Relaxed surfaces of W4V2O17 (C2/m)

Miller indices refer to the conventional cell with roughly a = 41.4 Å, b = 3.7 Å, c = 4.0 Å, beta = 90.2°. A slab's termination, or an adsorbate's site, needn't be the most stable one. Unless it was free, the lattice is the bulk crystal's, which may come from another functional.

A (001) slab (51 O, 6 V and 12 W atoms), relaxed in r2SCAN:
69
Lattice="3.7333 0 0 1.8666 20.6922 0 0 0 26.7922" pbc="T T F"
O 3.733 5.556 7.24
O 1.867 11.484 7.161
O 1.867 18.775 7.272
V 1.867 11.495 8.718
W 3.733 5.627 8.921
W 1.867 18.82 8.954
O 3.733 11.103 9.107
O 1.867 13.245 9.121
O 3.733 0.019 9.211
O 3.733 3.652 9.227
O 3.733 7.529 9.152
O 1.867 9.575 9.246
O 1.867 1.813 9.324
O 1.867 5.58 9.268
O 1.867 16.843 9.262
O 3.733 18.746 9.3
O 3.733 15.004 9.369
W 3.733 1.869 9.699
V 3.733 9.235 9.664
W 1.867 15.059 9.723
O 3.733 9.201 11.238
O 3.733 5.569 11.306
O 1.867 18.821 11.337
O 3.733 1.87 11.415
O 1.867 11.564 11.415
O 1.867 15.018 11.442
W 3.733 5.612 13.029
V 1.867 11.486 12.99
W 1.867 18.816 13.06
O 1.867 5.629 13.326
O 3.733 7.491 13.317
O 1.867 1.871 13.433
O 3.733 3.745 13.404
O 1.867 9.57 13.433
O 3.733 11.117 13.359
O 1.867 16.942 13.388
O 3.733 18.815 13.359
O 1.867 20.69 13.396
O 1.867 13.196 13.475
O 3.733 15.058 13.467
W 3.733 1.871 13.732
V 3.733 9.201 13.802
W 1.867 15.075 13.763
O 3.733 5.669 15.35
O 3.733 9.123 15.377
O 1.867 18.817 15.377
O 3.733 1.866 15.455
O 1.867 15.117 15.487
O 1.867 11.486 15.554
W 3.733 5.628 17.069
V 1.867 11.452 17.128
W 1.867 18.817 17.093
O 1.867 5.683 17.423
O 1.867 1.941 17.492
O 3.733 3.844 17.53
O 3.733 11.112 17.547
O 3.733 15.107 17.524
O 3.733 18.874 17.468
O 1.867 13.158 17.64
O 1.867 17.035 17.566
O 1.867 20.668 17.581
O 3.733 7.442 17.671
O 1.867 9.584 17.685
W 3.733 1.866 17.838
W 1.867 15.06 17.871
V 3.733 9.192 18.074
O 3.733 1.912 19.52
O 3.733 9.203 19.631
O 1.867 15.131 19.552

A (100) slab (17 O, 2 V and 4 W atoms), relaxed in r2SCAN:
23
Lattice="3.7333 0 0 0 3.9959 0 0 0 33.865" pbc="T T F"
O 1.867 1.754 7.443
O 0 3.842 7.367
V 1.867 0.176 7.702
O 1.867 0.01 9.441
O 0 0.011 11.318
O 1.867 1.996 11.324
W 1.867 3.735 11.317
O 1.867 0.019 13.189
O 0 0.036 15.061
W 1.867 0.305 15.062
O 1.867 2.042 15.063
O 1.867 0.007 16.932
O 1.867 1.968 18.802
W 1.867 3.705 18.803
O 0 3.974 18.804
O 1.867 3.99 20.676
O 0 0.003 22.547
W 1.867 0.275 22.548
O 1.867 2.013 22.541
O 1.867 0.003 24.424
V 1.867 3.833 26.163
O 1.867 2.255 26.422
O 0 0.167 26.498

A (110) slab (51 O, 6 V and 12 W atoms), relaxed in r2SCAN with the first 25 atoms held:
69
Lattice="3.9959 0 0 0.0068 20.7762 0 0 0 26.231" pbc="T T F"
O 0.028 18.408 11.088
O 3.974 1.362 11.425
O 0.025 5.106 11.762
O 3.96 9.021 12.116
V 0.397 10.928 12.288
O 1.977 10.95 12.29
O 3.998 12.648 12.443
O 1.971 14.529 12.612
W 3.708 14.512 12.611
O 0.008 16.377 12.779
W 0.299 18.241 12.947
O 2.036 18.243 12.947
O 0.007 20.105 13.116
O 1.966 1.192 13.284
W 3.704 1.193 13.284
O 3.995 3.058 13.452
W 0.294 4.922 13.62
O 2.032 4.906 13.619
O 0.004 6.786 13.788
O 2.025 8.485 13.941
V 3.606 8.507 13.943
O 0.043 10.414 14.115
O 3.977 14.329 14.469
O 0.028 18.072 14.806
O 3.974 1.027 15.143
O 0.112 18.747 7.27
O 0.113 5.54 7.973
O 3.987 13.065 8.187
O 3.996 9.555 8.439
O 1.936 11.346 8.594
O 1.97 14.786 8.734
O 0.042 16.546 8.726
V 0.343 11.213 8.762
W 3.719 14.737 8.905
W 0.285 18.513 8.943
O 2.049 18.482 9.133
O 0.081 20.514 9.17
O 0.066 3.248 9.384
O 2.008 1.476 9.482
W 0.281 5.231 9.634
W 3.749 1.464 9.671
O 2.044 5.15 9.821
O 3.99 7.141 10.029
V 3.645 8.802 10.197
O 2.056 8.873 10.201
O 0.026 10.928 10.451
O 3.947 14.514 10.636
O 0.056 4.92 15.595
O 3.976 8.506 15.78
V 0.358 10.632 16.034
O 1.946 10.562 16.03
O 0.013 12.294 16.202
O 1.958 14.285 16.41
W 3.721 14.204 16.597
W 0.254 17.971 16.56
O 1.995 17.958 16.749
O 3.937 16.186 16.847
O 1.954 0.953 17.098
O 3.929 19.697 17.061
W 3.717 0.921 17.288
W 0.284 4.697 17.326
O 3.96 2.889 17.505
O 2.032 4.649 17.497
V 3.66 8.222 17.469
O 2.066 8.089 17.637
O 0.007 9.88 17.792
O 0.016 6.369 18.044
O 3.889 13.895 18.258
O 3.89 0.688 18.961

A (510) slab (68 O, 8 V and 16 W atoms), relaxed in r2SCAN:
92
Lattice="3.9959 0 0 0.0068 22.6997 0 0 0 28.0279" pbc="T T F"
O 3.954 19.921 7.43
O 0.011 14.121 7.597
O 2.021 21.727 7.741
O 3.794 3.56 7.849
O 3.807 9.155 7.829
O 3.938 0.801 8.125
W 0.28 21.708 8.082
O 3.93 16.722 8.379
O 1.85 5.163 8.557
W 3.665 18.427 8.62
O 1.909 18.544 8.55
V 0.278 5.111 8.813
V 3.564 2.392 9.105
O 3.871 6.737 9.125
O 1.979 2.253 9.204
W 0.177 14.66 9.194
O 1.952 14.951 9.329
W 3.649 8.7 9.45
O 1.884 8.587 9.65
O 0.179 21.333 9.757
O 0.016 13.093 10.088
O 3.984 4.027 10.211
O 3.944 10.349 10.337
O 3.966 18.742 10.359
O 3.934 1.744 11.014
O 3.903 15.625 11.211
O 2.093 20.228 11.408
O 3.909 7.88 11.521
O 2.004 11.817 11.483
W 0.261 11.74 11.566
W 0.34 20.221 11.626
O 1.959 3.625 11.995
V 0.37 3.681 12.065
O 0.054 21.876 12.242
V 3.604 0.939 12.541
O 2.022 0.816 12.611
O 0.029 5.256 12.601
O 3.957 13.357 12.637
W 3.698 15.142 12.91
W 3.706 7.173 13.1
O 0.064 10.801 13.068
O 1.948 15.188 13.054
O 0.128 19.306 13.073
O 1.951 7.021 13.192
O 0.012 2.486 13.451
O 0.028 16.891 13.782
O 3.982 8.553 14.246
O 3.991 0.259 14.577
O 2.058 18.424 14.836
W 0.303 18.272 14.928
O 3.881 6.138 14.955
O 2.061 10.257 14.974
O 3.945 14.644 14.96
W 0.311 10.303 15.118
O 1.981 1.929 15.417
O 0.052 12.087 15.391
O 3.981 20.188 15.427
V 0.399 1.806 15.487
O 3.955 3.568 15.786
O 2.051 21.819 16.033
V 3.64 21.764 15.963
W 3.67 5.223 16.402
O 2.005 13.628 16.545
W 3.748 13.705 16.462
O 0.1 17.564 16.507
O 1.916 5.217 16.62
O 0.107 9.82 16.817
O 0.069 1.001 17.014
O 0.043 6.703 17.668
O 0.066 15.096 17.691
O 0.025 21.418 17.817
O 3.993 12.352 17.94
O 3.831 4.112 18.271
O 2.126 16.858 18.378
W 0.36 16.744 18.577
O 2.057 10.494 18.698
O 2.024 0.492 18.824
W 3.833 10.785 18.834
V 0.439 0.353 18.922
O 0.139 18.708 18.902
V 3.731 20.334 19.215
W 0.345 7.018 19.408
O 2.1 6.9 19.478
O 2.16 20.282 19.471
O 0.079 8.723 19.649
O 0.065 1.944 19.903
W 3.73 3.737 19.946
O 0.202 16.29 20.199
O 0.215 21.884 20.179
O 1.989 3.718 20.287
O 3.998 11.324 20.431
O 0.055 5.524 20.598

A (510) slab (102 O, 12 V and 24 W atoms), relaxed in r2SCAN:
138
Lattice="3.9959 0 0 0.0068 22.6997 0 0 0 34.8341" pbc="T T F"
O 3.929 19.945 7.421
O 3.98 14.134 7.535
O 1.994 21.774 7.674
O 3.751 3.543 7.912
O 3.792 9.171 7.902
W 0.255 21.757 8.041
O 3.922 0.835 8.171
O 3.912 16.735 8.359
O 1.812 5.184 8.525
O 1.884 18.551 8.519
W 3.639 18.448 8.594
V 0.246 5.123 8.823
W 0.156 14.684 9.127
V 3.552 2.418 9.218
O 3.837 6.75 9.161
O 1.969 2.247 9.318
O 1.929 14.951 9.264
W 3.623 8.7 9.519
O 1.859 8.611 9.714
O 0.17 21.372 9.716
O 3.985 13.115 10.047
O 3.993 4.063 10.235
O 3.938 18.807 10.323
O 3.917 10.375 10.406
O 3.867 15.697 11.101
O 3.927 1.856 11.183
O 2.068 20.315 11.364
O 1.968 11.884 11.488
O 3.898 7.871 11.553
W 0.226 11.818 11.551
W 0.316 20.323 11.568
O 1.96 3.645 12.063
V 0.374 3.673 12.104
O 0.026 21.965 12.199
O 0.01 5.286 12.527
O 3.923 13.463 12.578
O 1.994 0.864 12.746
V 3.571 0.978 12.748
W 3.662 15.265 12.81
O 1.911 15.3 12.953
O 0.087 19.407 13.019
W 3.681 7.128 13.128
O 0.027 10.907 13.106
O 1.934 7.034 13.218
O 3.984 2.601 13.593
O 3.987 16.996 13.674
O 3.969 8.577 14.241
O 3.956 0.351 14.59
O 2.03 18.498 14.747
W 0.282 18.409 14.826
O 3.927 6.033 14.876
O 2.025 10.314 14.941
O 3.888 14.699 14.857
W 0.283 10.297 15.043
O 3.987 20.241 15.417
V 0.38 2.035 15.522
O 1.963 2.066 15.455
O 3.986 12.091 15.505
O 2.042 21.859 16.035
V 3.626 21.855 16.027
O 3.994 3.625 16.147
W 3.688 13.761 16.342
O 0.048 17.606 16.381
W 3.694 5.477 16.536
O 1.945 13.693 16.455
O 1.951 5.429 16.647
O 0.075 9.681 16.714
O 0.031 0.931 16.948
O 3.995 7.137 17.333
O 0.015 15.238 17.501
O 3.978 21.443 17.886
O 3.934 12.694 18.12
O 2.059 16.946 18.187
W 0.316 16.897 18.298
O 2.065 8.682 18.379
O 3.962 4.769 18.453
W 0.322 8.614 18.492
O 0.015 18.75 18.687
V 0.384 0.52 18.807
O 1.968 0.516 18.799
O 0.023 10.284 19.329
V 3.629 20.339 19.313
O 0.022 2.134 19.417
O 2.046 20.309 19.379
W 3.726 12.078 19.791
O 1.985 12.061 19.894
W 3.728 3.966 20.008
O 0.121 7.675 19.977
O 0.082 16.342 19.958
O 1.979 3.877 20.087
O 0.054 22.024 20.244
O 0.041 13.798 20.593
O 0.023 5.379 21.16
O 0.026 19.774 21.241
O 2.075 15.341 21.616
O 3.982 11.467 21.728
W 0.328 15.247 21.707
O 3.922 2.968 21.815
O 2.098 7.075 21.881
W 0.348 7.11 22.024
V 0.439 21.397 22.086
O 2.016 21.511 22.088
O 0.086 8.912 22.256
O 4 17.089 22.307
O 3.983 0.41 22.635
V 3.636 18.702 22.73
O 2.05 18.73 22.771
W 3.693 2.051 23.266
O 2.042 10.49 23.347
W 3.783 10.557 23.283
O 0.111 14.504 23.281
O 1.941 2.06 23.47
O 0.142 6.678 23.733
O 0.082 20.518 23.651
O 0.093 12 24.429
O 0.072 3.567 24.512
O 0.016 18.312 24.599
O 0.025 9.26 24.788
O 3.84 1.003 25.118
O 2.15 13.764 25.12
W 0.386 13.675 25.315
O 2.041 20.128 25.516
O 2.081 7.423 25.57
V 0.458 19.957 25.616
W 3.854 7.691 25.707
O 0.172 15.625 25.673
V 3.763 17.252 26.011
W 0.371 3.926 26.241
O 2.125 3.823 26.315
O 2.198 17.191 26.309
O 0.098 5.64 26.475
O 0.087 21.54 26.663
W 3.754 0.617 26.793
O 0.218 13.204 26.932
O 0.258 18.832 26.922
O 2.015 0.601 27.16
O 0.029 8.241 27.299
O 0.081 2.43 27.413
